Relaxed structures from a DFT study of CC(O)CC(CF3)O adsorbed on Al-terminated θ-CuAl2(001)

They can include metastable forms and reference structures, such as a clean host or a free molecule. Learned potentials proposed many of the starting structures, and made any amorphous part.

A slab (Al80C5Cu30F3O2), relaxed in rev-vdW-DF2 with the first 60 atoms held:
120
Lattice="13.5152 0 0 0 13.5152 0 0 0 25" pbc="T T F"
Al 2.275 0.068 6
Al 5.474 0.428 6
Al 13.447 2.275 6
Al 3.131 2.635 6
Al 7.681 2.771 6
Al 10.88 3.131 6
Al 5.338 4.978 6
Al 8.537 5.338 6
Al 13.087 5.474 6
Al 2.771 5.834 6
Al 10.744 7.681 6
Al 0.428 8.041 6
Al 4.978 8.177 6
Al 8.177 8.537 6
Al 2.635 10.384 6
Al 5.834 10.744 6
Al 10.384 10.88 6
Al 0.068 11.24 6
Al 8.041 13.087 6
Al 11.24 13.447 6
Cu 0 0 7.218
Cu 9.461 1.352 7.218
Cu 5.406 2.703 7.218
Cu 1.352 4.055 7.218
Cu 10.812 5.406 7.218
Cu 6.758 6.758 7.218
Cu 2.703 8.109 7.218
Cu 12.164 9.461 7.218
Cu 8.109 10.812 7.218
Cu 4.055 12.164 7.218
Al 3.987 0.924 8.435
Al 7.186 1.284 8.435
Al 11.736 1.419 8.435
Al 1.419 1.779 8.435
Al 9.393 3.627 8.435
Al 12.591 3.987 8.435
Al 3.627 4.122 8.435
Al 6.826 4.482 8.435
Al 1.284 6.33 8.435
Al 4.482 6.69 8.435
Al 9.033 6.826 8.435
Al 12.232 7.186 8.435
Al 6.69 9.033 8.435
Al 9.889 9.393 8.435
Al 0.924 9.529 8.435
Al 4.122 9.889 8.435
Al 12.096 11.736 8.435
Al 1.779 12.096 8.435
Al 6.33 12.232 8.435
Al 9.529 12.591 8.435
Cu 0 0 9.653
Cu 9.461 1.352 9.653
Cu 5.406 2.703 9.653
Cu 1.352 4.055 9.653
Cu 10.812 5.406 9.653
Cu 6.758 6.758 9.653
Cu 2.703 8.109 9.653
Cu 12.164 9.461 9.653
Cu 8.109 10.812 9.653
Cu 4.055 12.164 9.653
Al 2.292 0.087 10.812
Al 5.523 0.403 10.796
Al 13.443 2.288 10.822
Al 3.126 2.646 10.829
Al 7.69 2.801 10.828
Al 10.903 3.113 10.804
Al 5.294 5.004 10.789
Al 8.542 5.36 10.791
Al 13.074 5.501 10.775
Al 0.407 8.037 10.77
Al 4.987 8.192 10.795
Al 2.637 10.371 10.846
Al 5.846 10.703 10.797
Al 10.369 10.897 10.814
Al 0.096 11.237 10.803
Al 11.228 13.432 10.777
Al 2.735 5.858 10.9
Al 10.734 7.683 10.854
Al 8.193 8.538 10.947
Al 8.074 13.051 10.886
Cu 0.033 0.023 12.113
Cu 5.4 2.708 12.127
Cu 10.831 5.418 12.096
Cu 6.759 6.783 12.11
Cu 12.183 9.474 12.089
Cu 8.123 10.775 12.133
Cu 4.057 12.133 12.124
Cu 9.443 1.327 12.165
Cu 1.324 4.131 12.174
Cu 2.655 8.094 12.162
Al 12.008 11.843 13.001
Al 3.963 0.91 13.075
Al 7.117 1.182 13.073
Al 11.732 1.401 13.108
Al 1.491 1.806 13.082
Al 9.358 3.639 13.06
Al 12.548 3.913 13.078
Al 3.66 4.23 13.083
Al 6.823 4.484 13.076
Al 0.747 6.519 13.058
Al 4.497 6.724 13.121
Al 0.902 9.551 13.117
Al 4.317 9.798 13.051
Al 1.761 12.024 13.074
Al 6.321 12.183 13.107
Al 8.896 6.435 13.305
Al 10.102 9.701 13.284
Al 9.454 12.643 13.409
Al 11.633 7.402 13.539
Al 6.791 8.935 13.476
C 9.822 7.809 14.358
O 7.65 8.58 15.035
C 8.991 8.772 15.006
C 9.462 10.13 15.11
O 9.11 12.476 15.184
C 8.992 11.255 15.703
F 6.899 11.552 16.762
C 8.214 11.26 17.01
F 8.252 10.071 17.639
F 8.671 12.202 17.867

A slab (Al80C5Cu30F3O2), relaxed in rev-vdW-DF2 with the first 60 atoms held:
120
Lattice="13.5152 0 0 0 13.5152 0 0 0 25" pbc="T T F"
Al 2.275 0.068 6
Al 5.474 0.428 6
Al 13.447 2.275 6
Al 3.131 2.635 6
Al 7.681 2.771 6
Al 10.88 3.131 6
Al 5.338 4.978 6
Al 8.537 5.338 6
Al 13.087 5.474 6
Al 2.771 5.834 6
Al 10.744 7.681 6
Al 0.428 8.041 6
Al 4.978 8.177 6
Al 8.177 8.537 6
Al 2.635 10.384 6
Al 5.834 10.744 6
Al 10.384 10.88 6
Al 0.068 11.24 6
Al 8.041 13.087 6
Al 11.24 13.447 6
Cu 0 0 7.218
Cu 9.461 1.352 7.218
Cu 5.406 2.703 7.218
Cu 1.352 4.055 7.218
Cu 10.812 5.406 7.218
Cu 6.758 6.758 7.218
Cu 2.703 8.109 7.218
Cu 12.164 9.461 7.218
Cu 8.109 10.812 7.218
Cu 4.055 12.164 7.218
Al 3.987 0.924 8.435
Al 7.186 1.284 8.435
Al 11.736 1.419 8.435
Al 1.419 1.779 8.435
Al 9.393 3.627 8.435
Al 12.591 3.987 8.435
Al 3.627 4.122 8.435
Al 6.826 4.482 8.435
Al 1.284 6.33 8.435
Al 4.482 6.69 8.435
Al 9.033 6.826 8.435
Al 12.232 7.186 8.435
Al 6.69 9.033 8.435
Al 9.889 9.393 8.435
Al 0.924 9.529 8.435
Al 4.122 9.889 8.435
Al 12.096 11.736 8.435
Al 1.779 12.096 8.435
Al 6.33 12.232 8.435
Al 9.529 12.591 8.435
Cu 0 0 9.653
Cu 9.461 1.352 9.653
Cu 5.406 2.703 9.653
Cu 1.352 4.055 9.653
Cu 10.812 5.406 9.653
Cu 6.758 6.758 9.653
Cu 2.703 8.109 9.653
Cu 12.164 9.461 9.653
Cu 8.109 10.812 9.653
Cu 4.055 12.164 9.653
Al 2.285 0.072 10.832
Al 5.487 0.414 10.818
Al 13.446 2.297 10.791
Al 3.116 2.633 10.828
Al 7.694 2.806 10.815
Al 10.923 3.139 10.774
Al 5.277 4.991 10.781
Al 8.538 5.355 10.774
Al 2.73 5.845 10.845
Al 0.402 8.001 10.779
Al 5 8.195 10.767
Al 8.168 8.534 10.85
Al 5.857 10.729 10.776
Al 10.38 10.868 10.824
Al 0.101 11.221 10.781
Al 8.031 13.089 10.817
Al 11.25 13.444 10.85
Al 13.057 5.466 10.914
Al 10.701 7.693 10.894
Al 2.654 10.375 10.887
Cu 0.007 0.041 12.134
Cu 9.491 1.371 12.142
Cu 5.401 2.7 12.136
Cu 10.81 5.422 12.075
Cu 6.73 6.767 12.072
Cu 12.098 9.464 12.103
Cu 8.142 10.803 12.138
Cu 1.278 4.086 12.197
Cu 2.768 8.16 12.157
Cu 4.064 12.099 12.165
Al 11.861 1.738 13.032
Al 6.84 4.47 13.046
Al 3.938 0.903 13.085
Al 7.18 1.213 13.079
Al 1.468 1.796 13.099
Al 9.39 3.631 13.077
Al 3.616 4.179 13.087
Al 1.198 6.444 13.059
Al 4.489 6.651 13.087
Al 0.864 9.485 13.111
Al 4.66 9.721 13.058
Al 12.144 11.762 13.093
Al 1.719 11.982 13.07
Al 6.35 12.236 13.101
Al 9.627 12.614 13.068
Al 8.879 6.362 13.281
Al 12.202 7.29 13.258
Al 7.303 8.808 13.507
Al 9.99 9.803 13.506
Al 12.537 4.314 13.559
C 8.938 7.988 14.353
C 11.183 7.114 14.983
C 10.167 8.166 15.019
O 12.18 4.95 15.211
O 10.589 9.44 15.206
C 11.361 5.933 15.622
F 9.759 4.483 16.599
C 10.604 5.529 16.876
F 9.845 6.53 17.367
F 11.432 5.113 17.86

A slab (Al80C5Cu30F3O2), relaxed in rev-vdW-DF2 with the first 60 atoms held:
120
Lattice="13.5152 0 0 0 13.5152 0 0 0 25" pbc="T T F"
Al 2.275 0.068 6
Al 5.474 0.428 6
Al 13.447 2.275 6
Al 3.131 2.635 6
Al 7.681 2.771 6
Al 10.88 3.131 6
Al 5.338 4.978 6
Al 8.537 5.338 6
Al 13.087 5.474 6
Al 2.771 5.834 6
Al 10.744 7.681 6
Al 0.428 8.041 6
Al 4.978 8.177 6
Al 8.177 8.537 6
Al 2.635 10.384 6
Al 5.834 10.744 6
Al 10.384 10.88 6
Al 0.068 11.24 6
Al 8.041 13.087 6
Al 11.24 13.447 6
Cu 0 0 7.218
Cu 9.461 1.352 7.218
Cu 5.406 2.703 7.218
Cu 1.352 4.055 7.218
Cu 10.812 5.406 7.218
Cu 6.758 6.758 7.218
Cu 2.703 8.109 7.218
Cu 12.164 9.461 7.218
Cu 8.109 10.812 7.218
Cu 4.055 12.164 7.218
Al 3.987 0.924 8.435
Al 7.186 1.284 8.435
Al 11.736 1.419 8.435
Al 1.419 1.779 8.435
Al 9.393 3.627 8.435
Al 12.591 3.987 8.435
Al 3.627 4.122 8.435
Al 6.826 4.482 8.435
Al 1.284 6.33 8.435
Al 4.482 6.69 8.435
Al 9.033 6.826 8.435
Al 12.232 7.186 8.435
Al 6.69 9.033 8.435
Al 9.889 9.393 8.435
Al 0.924 9.529 8.435
Al 4.122 9.889 8.435
Al 12.096 11.736 8.435
Al 1.779 12.096 8.435
Al 6.33 12.232 8.435
Al 9.529 12.591 8.435
Cu 0 0 9.653
Cu 9.461 1.352 9.653
Cu 5.406 2.703 9.653
Cu 1.352 4.055 9.653
Cu 10.812 5.406 9.653
Cu 6.758 6.758 9.653
Cu 2.703 8.109 9.653
Cu 12.164 9.461 9.653
Cu 8.109 10.812 9.653
Cu 4.055 12.164 9.653
Al 7.702 2.845 10.737
Al 5.822 10.679 10.746
Al 2.283 0.104 10.787
Al 13.415 2.268 10.77
Al 3.111 2.639 10.813
Al 10.888 3.118 10.774
Al 5.317 4.985 10.821
Al 2.762 5.824 10.831
Al 10.739 7.692 10.807
Al 0.402 8.004 10.796
Al 4.984 8.161 10.834
Al 8.22 8.541 10.797
Al 2.595 10.391 10.818
Al 0.038 11.237 10.803
Al 7.979 13.117 10.777
Al 11.263 13.449 10.827
Al 5.469 0.442 10.862
Al 8.557 5.379 10.879
Al 13.061 5.45 10.89
Al 10.405 10.889 10.898
Cu 9.481 1.383 12.084
Cu 5.384 2.696 12.143
Cu 2.717 8.1 12.136
Cu 12.132 9.472 12.137
Cu 8.155 10.817 12.097
Cu 4.066 12.18 12.14
Cu 0.015 13.499 12.068
Cu 1.267 4.041 12.161
Cu 10.819 5.376 12.178
Cu 6.785 6.77 12.151
Al 9.586 12.661 12.947
Al 6.332 12.191 13.02
Al 3.809 0.984 13.063
Al 7.251 1.447 13.094
Al 1.319 1.776 13.135
Al 12.398 3.511 13.061
Al 9.355 3.616 13.114
Al 3.577 4.155 13.097
Al 6.872 4.464 13.085
Al 1.189 6.365 13.089
Al 4.481 6.61 13.094
Al 9.135 7.086 13.074
Al 12.216 7.203 13.129
Al 6.734 9.064 13.111
Al 0.94 9.503 13.085
Al 4.23 9.863 13.074
Al 1.797 12.049 13.05
Al 12.594 11.574 13.37
Al 11.649 0.872 13.525
Al 9.97 9.576 13.508
O 6.796 0.027 14.306
C 11.242 12.576 14.367
C 8.881 12.561 14.886
C 10.136 11.895 14.958
O 10.095 10.551 15.058
C 7.747 13.091 15.287
C 7.232 13.336 16.675
F 6.988 1.146 16.885
F 6.055 12.685 16.894
F 8.113 12.924 17.604

A slab (Al80C5Cu30F3O2), relaxed in rev-vdW-DF2 with the first 60 atoms held:
120
Lattice="13.5152 0 0 0 13.5152 0 0 0 25" pbc="T T F"
Al 2.275 0.068 6
Al 5.474 0.428 6
Al 13.447 2.275 6
Al 3.131 2.635 6
Al 7.681 2.771 6
Al 10.88 3.131 6
Al 5.338 4.978 6
Al 8.537 5.338 6
Al 13.087 5.474 6
Al 2.771 5.834 6
Al 10.744 7.681 6
Al 0.428 8.041 6
Al 4.978 8.177 6
Al 8.177 8.537 6
Al 2.635 10.384 6
Al 5.834 10.744 6
Al 10.384 10.88 6
Al 0.068 11.24 6
Al 8.041 13.087 6
Al 11.24 13.447 6
Cu 0 0 7.218
Cu 9.461 1.352 7.218
Cu 5.406 2.703 7.218
Cu 1.352 4.055 7.218
Cu 10.812 5.406 7.218
Cu 6.758 6.758 7.218
Cu 2.703 8.109 7.218
Cu 12.164 9.461 7.218
Cu 8.109 10.812 7.218
Cu 4.055 12.164 7.218
Al 3.987 0.924 8.435
Al 7.186 1.284 8.435
Al 11.736 1.419 8.435
Al 1.419 1.779 8.435
Al 9.393 3.627 8.435
Al 12.591 3.987 8.435
Al 3.627 4.122 8.435
Al 6.826 4.482 8.435
Al 1.284 6.33 8.435
Al 4.482 6.69 8.435
Al 9.033 6.826 8.435
Al 12.232 7.186 8.435
Al 6.69 9.033 8.435
Al 9.889 9.393 8.435
Al 0.924 9.529 8.435
Al 4.122 9.889 8.435
Al 12.096 11.736 8.435
Al 1.779 12.096 8.435
Al 6.33 12.232 8.435
Al 9.529 12.591 8.435
Cu 0 0 9.653
Cu 9.461 1.352 9.653
Cu 5.406 2.703 9.653
Cu 1.352 4.055 9.653
Cu 10.812 5.406 9.653
Cu 6.758 6.758 9.653
Cu 2.703 8.109 9.653
Cu 12.164 9.461 9.653
Cu 8.109 10.812 9.653
Cu 4.055 12.164 9.653
Al 2.305 0.095 10.805
Al 5.516 0.412 10.793
Al 13.446 2.267 10.824
Al 3.133 2.626 10.823
Al 7.684 2.762 10.838
Al 10.914 3.105 10.812
Al 5.325 5.005 10.813
Al 8.533 5.325 10.8
Al 13.085 5.459 10.834
Al 2.787 5.815 10.806
Al 10.729 7.652 10.78
Al 0.412 7.992 10.789
Al 4.983 8.199 10.804
Al 2.612 10.388 10.776
Al 5.81 10.742 10.816
Al 0.09 11.237 10.794
Al 11.248 13.431 10.786
Al 8.188 8.514 10.876
Al 10.393 10.922 10.867
Al 8.061 13.085 10.892
Cu 8.131 10.828 12.028
Cu 5.405 2.711 12.122
Cu 1.362 4.039 12.134
Cu 10.815 5.393 12.141
Cu 2.674 8.066 12.074
Cu 12.231 9.45 12.098
Cu 4.074 12.153 12.12
Cu 0.042 13.514 12.112
Cu 9.463 1.313 12.169
Cu 6.799 6.798 12.168
Al 10.009 9.171 12.934
Al 12.079 11.767 13.042
Al 4.003 0.918 13.109
Al 7.125 1.203 13.096
Al 11.751 1.366 13.134
Al 1.513 1.749 13.088
Al 9.357 3.59 13.074
Al 12.577 3.866 13.086
Al 3.671 4.24 13.07
Al 6.841 4.459 13.076
Al 1.268 6.314 13.106
Al 4.487 6.75 13.145
Al 12.309 7.154 13.076
Al 0.959 9.537 13.076
Al 3.913 9.887 13.139
Al 1.778 12.032 13.066
Al 6.414 9.018 13.189
Al 6.215 12.276 13.308
Al 8.927 6.356 13.419
Al 9.612 12.627 13.366
C 7.224 10.684 13.9
C 8.453 10.63 14.596
C 9.086 9.303 14.691
O 9.151 11.724 14.903
O 9.088 6.951 15.102
C 8.755 8.215 15.419
F 6.669 7.708 16.427
C 7.892 8.278 16.669
F 7.664 9.545 17.077
F 8.444 7.601 17.699
